Relaxed point defects in ZnAlAsSe (Pmn21)

Each is one defect in a periodic cell, named by the atoms that it adds and removes. Nearby atoms may have rearranged, and its site needn't be the most stable one. Unless it was free, the lattice is the bulk crystal's, which may come from another functional.

Al in place of one Zn atom (Al13As12Se12Zn11, charge +1), relaxed in r2SCAN:
48
Lattice="0 8.0082 -5.6771 0 8.0082 5.6771 12.0259 0 0" pbc="T T T"
Se 1.972 8.999 -4.224
Se 6.012 8.994 -4.198
Se 10.049 9 -4.224
Al 6.011 11.05 -2.869
Zn 1.997 6.878 -2.812
Zn 6.011 6.902 -2.845
Zn 10.025 6.881 -2.816
Al 1.997 11.076 -2.847
Al 10.023 11.077 -2.846
As 4.01 3.015 -1.46
As 8.01 3.015 -1.459
As 4.006 11.004 -1.478
As 8.014 11.004 -1.477
As 12.023 11.025 -1.463
As 12.023 2.99 -1.443
Se 4.005 7.023 -1.377
Se 8.018 7.023 -1.377
Se 12.023 7.011 -1.359
Zn 4.043 1.089 -0.024
Zn 7.981 1.089 -0.024
Al 12.024 1.054 0.027
Al -0.001 4.99 0.013
Al 4.01 4.987 -0.021
Al 8.012 4.988 -0.021
Zn 4.019 9.097 0
Zn 7.999 9.096 0
Zn 12.023 9.103 0.005
Al 4.01 12.964 -0.022
Al 8.012 12.966 -0.022
Al 12.024 12.961 0.02
As 2.006 5.021 1.38
As 6.011 5.008 1.366
As 10.017 5.021 1.379
As 2.007 12.997 1.381
As 6.011 13 1.365
As 10.015 12.996 1.381
Se 2.003 9.002 1.468
Se 6.009 8.994 1.481
Se 10.016 9.002 1.466
Zn 2.041 6.942 2.84
Zn 6.01 6.911 2.84
Zn 9.982 6.942 2.835
Al 2.024 11.025 2.822
Al 6.011 11.041 2.816
Al 9.997 11.025 2.822
Se -0.001 7.041 4.339
Se 4.011 7.01 4.324
Se 8.013 7.01 4.321

Se in place of one As atom (Al24As23Se25Zn24, charge +1), relaxed in r2SCAN:
96
Lattice="0 8.0082 -11.3541 0 -8.0082 -11.3541 -12.0259 8.0082 0" pbc="T T T"
Se -1.986 0.99 -21.217
Al -6.012 3.029 -19.898
Al -2.072 3.037 -19.936
Zn -10.011 6.896 -19.858
As -8.007 3 -18.499
As -4.003 2.996 -18.487
Se -0.002 -0.992 -18.4
Se -8.013 7.01 -18.393
Al -8.012 4.966 -17.052
Al -4.019 4.977 -17.055
Al 0.001 -3.053 -17.043
Zn -4.021 1.069 -17.026
Zn -8.007 9.078 -17.025
Zn -0.002 0.973 -16.947
As -2.007 -3.012 -15.668
As -10.018 4.998 -15.668
As -6.011 4.997 -15.659
As -2.011 4.987 -15.667
Se -2.01 0.998 -15.557
Se -10.019 9.006 -15.557
Se -6.009 0.987 -15.546
Se -6.015 8.996 -15.548
Zn -6.009 -1.097 -14.182
Zn -2.007 -1.108 -14.188
Al -10.024 3.03 -14.221
Al -6.014 3.033 -14.209
Al -2.002 3.035 -14.197
Zn -10.023 6.901 -14.185
Zn -6.013 6.912 -14.185
Zn -2.008 6.915 -14.19
Al -10.023 11.043 -14.197
As 0.001 -5.006 -12.83
As -8.026 2.999 -12.827
As -4.009 2.999 -12.824
As 0 3.001 -12.819
As -8.016 11.008 -12.823
Se -8.022 -1 -12.713
Se -4.002 -0.991 -12.708
Se -0.003 -0.991 -12.716
Se -8.024 7.017 -12.711
Se -4.005 7.007 -12.712
Se -0.004 7.004 -12.718
Zn -0.001 -6.922 -11.373
Al -4.011 -3.045 -11.381
Al 0 -3.044 -11.392
Zn -8.02 1.087 -11.354
Al -8.014 4.965 -11.381
Al -4.012 4.962 -11.372
Al -0.001 4.966 -11.367
Zn -4.006 9.095 -11.356
Al -8.012 12.972 -11.371
Zn -4.003 1.091 -11.343
Zn -0.002 1.087 -11.344
Zn -8.019 9.099 -11.343
As -6.005 -3.01 -9.984
As -1.992 -3.005 -9.984
As -10.033 5.006 -9.984
As -6.019 4.997 -9.985
As -2.008 4.997 -9.984
As -10.019 13.004 -9.986
Se -10.042 0.987 -9.861
Se -6.02 0.985 -9.879
Se -2.001 0.984 -9.869
Se -10.024 8.996 -9.873
Se -6.003 8.992 -9.878
Al -9.953 3.037 -8.584
Zn -6.008 -1.095 -8.514
Zn -2.021 -1.09 -8.51
Al -6.014 3.029 -8.544
Al -2.012 3.033 -8.534
Zn -10.004 6.924 -8.513
Zn -6.008 6.911 -8.516
Zn -2.019 6.901 -8.508
Al -10.013 11.041 -8.533
As 0 3.002 -7.156
Se 0.001 -5.009 -7.142
As -8.023 2.996 -7.131
As -4.018 3.002 -7.146
Se -4.01 -0.993 -7.035
Se -12.025 7.004 -7.05
Se -8.012 7.017 -7.039
Se -4.01 7.01 -7.037
Zn -4.011 1.092 -5.671
Zn 0.001 1.097 -5.668
Al -8.006 4.98 -5.702
Al -4.014 4.964 -5.696
Zn -8.012 9.098 -5.668
Al 0 -2.969 -5.648
As -10.015 4.987 -4.314
As -6.015 4.997 -4.304
Se -2.006 0.983 -4.205
Se -10.019 8.989 -4.204
Al -6.012 3.032 -2.855
Al -2.001 3.03 -2.866
Zn -10.025 6.912 -2.833
As -4 2.999 -1.474

As in place of one Se atom (Al24As25Se23Zn24, charge -1), relaxed in r2SCAN:
96
Lattice="0 8.0082 -11.3541 0 -8.0082 -11.3541 -12.0259 8.0082 0" pbc="T T T"
Se -2.003 0.987 -21.221
Al -6.012 3.033 -19.877
Al -1.995 3.043 -19.881
Zn -10.031 6.91 -19.859
As -8.018 3.001 -18.492
As -4.006 3.006 -18.491
Se -0.002 -0.999 -18.375
Se -8.031 7.01 -18.382
Al 0 -3.054 -17.051
Zn -3.999 1.091 -17.019
Zn 0 1.094 -17.026
Al -8.025 4.964 -17.041
Al -4.003 4.977 -17.039
Zn -8.026 9.1 -17.019
As -6.017 4.993 -15.658
As -2 -3.014 -15.646
Se -6.008 0.986 -15.55
As -10.026 4.996 -15.647
As -2.005 4.984 -15.648
Se -1.999 0.987 -15.536
Se -10.026 8.995 -15.536
Se -6.021 8.995 -15.547
Zn -6.012 -1.099 -14.184
Zn -2.008 -1.099 -14.174
Al -10.02 3.025 -14.201
Al -6.014 3.03 -14.209
Al -2.009 3.037 -14.197
Zn -10.018 6.91 -14.173
Zn -6.01 6.908 -14.184
Zn -2.012 6.912 -14.197
Al -10.019 11.045 -14.198
As 0 -5 -12.813
As -8.012 3.008 -12.817
As -4.016 2.995 -12.814
As 0 2.993 -12.81
As -8.01 11.007 -12.817
Se -8.014 -0.997 -12.701
Se -4.017 -0.997 -12.7
Se 0 -0.999 -12.704
Se -8.006 7.013 -12.701
Se -4.012 7.009 -12.699
Se -0.003 7.01 -12.709
Al -4.009 -3.047 -11.358
Al -8.017 4.964 -11.359
Al -4.005 4.959 -11.364
Al 0 4.965 -11.37
Al -8.021 12.97 -11.366
Zn -0.001 -6.922 -11.347
Al -0.001 -3.045 -11.347
Zn -8.02 1.094 -11.342
Zn -4.007 1.091 -11.331
Zn -12.024 9.093 -11.322
Zn -8.016 9.104 -11.333
Zn -4.005 9.099 -11.342
As -6.021 -3.01 -9.975
As -2.016 -3.003 -9.977
As -10.01 5.003 -9.978
As -6.006 4.996 -9.976
As -2.001 4.994 -9.977
As -10.024 13.002 -9.977
Se -10.023 0.988 -9.868
Se -6.022 0.982 -9.863
Se -2.017 0.985 -9.871
Se -10.006 8.995 -9.873
Se -6.004 8.993 -9.863
Zn -6.012 -1.102 -8.49
Al -10.031 3.043 -8.527
Al -6.014 3.032 -8.523
Al -1.996 3.022 -8.528
Zn -6.014 6.905 -8.493
Zn -1.999 6.909 -8.505
Al -10.031 11.03 -8.527
Zn -1.915 -1.106 -8.439
Zn -10.114 6.902 -8.445
As 0 -5.005 -7.129
As -8.019 3.006 -7.136
As -4.008 3.001 -7.138
As 0 2.996 -7.13
Se -4.024 -0.999 -7.03
As 0 -0.987 -7.031
Se -8.002 7.006 -7.035
Se -3.998 7.01 -7.027
Al 0 -2.985 -5.717
Zn 0 0.998 -5.723
Zn -4.003 1.078 -5.666
Al -8.024 4.977 -5.684
Al -4.001 4.963 -5.686
Zn -8.028 9.082 -5.67
As -10.023 4.984 -4.293
As -6.008 4.994 -4.304
Se -2.01 0.998 -4.184
Se -10.018 9.008 -4.182
Al -6.012 3.032 -2.854
Al -2.007 3.022 -2.847
Zn -10.02 6.912 -2.841
As -4.014 3.006 -1.462
